Relaxed surfaces of ZnPoBeTe (Pmn21)

Miller indices refer to the conventional cell with roughly a = 4.2 Å, b = 8.4 Å, c = 6.0 Å. A slab's termination, or an adsorbate's site, needn't be the most stable one. Unless it was free, the lattice is the bulk crystal's, which may come from another functional.

A (010) slab (4 Be, 4 Po, 4 Te and 4 Zn atoms), relaxed in r2SCAN+rVV10:
16
Lattice="4.1936 0 0 0 5.9505 0 0 0 28.8915" pbc="T T F"
Po 0 1.163 6.912
Zn 2.097 2.564 7.678
Be 0 5.942 9.173
Te 2.097 4.561 9.319
Te 0 1.565 11.09
Be 2.097 2.932 11.168
Zn 0 0.024 13.219
Po 2.097 4.299 13.289
Po 0 1.324 15.602
Zn 2.097 2.999 15.672
Be 0 5.907 17.724
Te 2.097 4.541 17.802
Te 0 1.586 19.573
Be 2.097 2.967 19.719
Zn 0 5.539 21.213
Po 2.097 4.138 21.979

A (100) slab (6 Be, 6 Po, 6 Te and 6 Zn atoms), relaxed in r2SCAN+rVV10:
24
Lattice="5.9505 0 0 0 8.4735 0 0 0 24.784" pbc="T T F"
Po 1.298 1.223 6.754
Te 1.523 5.135 7.174
Zn 0.306 7.376 7.624
Be 0.224 3.23 7.747
Zn 2.756 1.21 9.046
Po 4.135 7.334 9.216
Te 4.383 3.289 9.335
Be 2.789 5.178 9.254
Po 1.212 1.172 11.283
Te 1.417 5.161 11.338
Be 5.76 3.28 11.398
Zn 5.803 7.3 11.356
Zn 2.828 1.173 13.428
Te 4.392 3.312 13.446
Be 2.784 5.193 13.386
Po 4.187 7.301 13.501
Te 1.407 5.184 15.448
Be 5.765 3.295 15.53
Po 1.159 1.139 15.568
Zn 5.731 7.264 15.738
Be 3.199 5.243 17.036
Zn 3.281 1.098 17.16
Te 4.498 3.339 17.61
Po 4.274 7.25 18.03

A (010) slab (6 Be, 6 Po, 6 Te and 6 Zn atoms), relaxed in r2SCAN+rVV10 with the first 8 atoms held:
24
Lattice="4.1936 0 0 0 5.9505 0 0 0 37.3649" pbc="T T F"
Po 0 1.265 15.623
Zn 2.097 2.937 15.646
Te 2.097 4.48 17.776
Be 0 5.832 17.751
Te 0 1.504 19.589
Be 2.097 2.857 19.614
Po 2.097 4.24 21.741
Zn 0 5.912 21.719
Po 0 1.127 6.915
Zn 2.097 2.53 7.677
Be 0 5.904 9.175
Te 2.097 4.524 9.319
Te 0 1.525 11.092
Be 2.097 2.891 11.165
Zn 0 5.936 13.226
Po 2.097 4.258 13.28
Po 0 1.283 24.085
Zn 2.097 2.96 24.139
Be 0 5.867 26.2
Te 2.097 4.5 26.273
Te 0 1.548 28.046
Be 2.097 2.929 28.19
Zn 0 5.505 29.688
Po 2.097 4.103 30.45
